Relaxed point defects in Hf6Pd7Al16 (Fm-3m)

Each is one defect in a periodic cell, named by the atoms that it adds and removes. Nearby atoms may have rearranged, and its site needn't be the most stable one. Unless it was free, the lattice is the bulk crystal's, which may come from another functional.

One interstitial N atom (Al32Hf12NPd14), relaxed in r2SCAN with the lattice free:
59
Lattice="-6.1518 0 6.1518 6.1518 0 6.1518 0 12.2952 0" pbc="T T T"
Hf 0.002 0.029 2.226
Pd 0.002 3.077 3.017
Pd 0.002 9.276 3.017
Hf 0.002 6.176 3.856
Al -2.039 4.134 4.076
Al 2.044 4.134 4.076
Al -2.039 8.219 4.076
Al 2.044 8.219 4.076
Al -1.464 1.509 4.651
Al 1.469 1.509 4.651
Al -1.464 10.843 4.651
Al 1.469 10.843 4.651
Hf -3.888 0.029 6.117
Pd 0.002 0.029 6.117
Hf 3.893 0.029 6.117
Pd -3.097 3.077 6.117
Pd 3.102 3.077 6.117
Hf 0.002 3.913 6.117
Hf -2.259 6.176 6.117
Hf 2.264 6.176 6.117
Hf 0.002 8.44 6.117
Pd -3.097 9.276 6.117
Pd 3.102 9.276 6.117
Al -1.464 1.509 7.583
Al 1.469 1.509 7.583
Al -4.671 4.713 7.595
Al 4.676 4.713 7.595
Al -4.671 7.639 7.595
Al 4.676 7.639 7.595
Al -1.464 10.843 7.583
Al 1.469 10.843 7.583
Al -4.072 2.102 8.194
Al 4.077 2.102 8.194
Al -2.039 4.134 8.158
Al 2.044 4.134 8.158
Al -2.039 8.219 8.158
Al 2.044 8.219 8.158
Al -4.072 10.25 8.194
Al 4.077 10.25 8.194
Hf 0.002 6.176 8.379
Pd -3.073 0.029 9.193
Pd 3.078 0.029 9.193
Pd 0.002 3.077 9.217
Pd -3.073 6.176 9.193
Pd 3.078 6.176 9.193
Pd 0.002 9.276 9.217
Hf 0.002 0.029 10.008
Al -2.075 2.102 10.192
Al 2.079 2.102 10.192
Al -2.075 10.25 10.192
Al 2.079 10.25 10.192
Al -1.476 4.713 10.791
Al 1.481 4.713 10.791
Al -1.476 7.639 10.791
Al 1.481 7.639 10.791
N 0.002 0.029 12.269
Hf 0.002 2.273 12.269
Pd 0.002 6.176 12.269
Hf 0.002 10.08 12.269
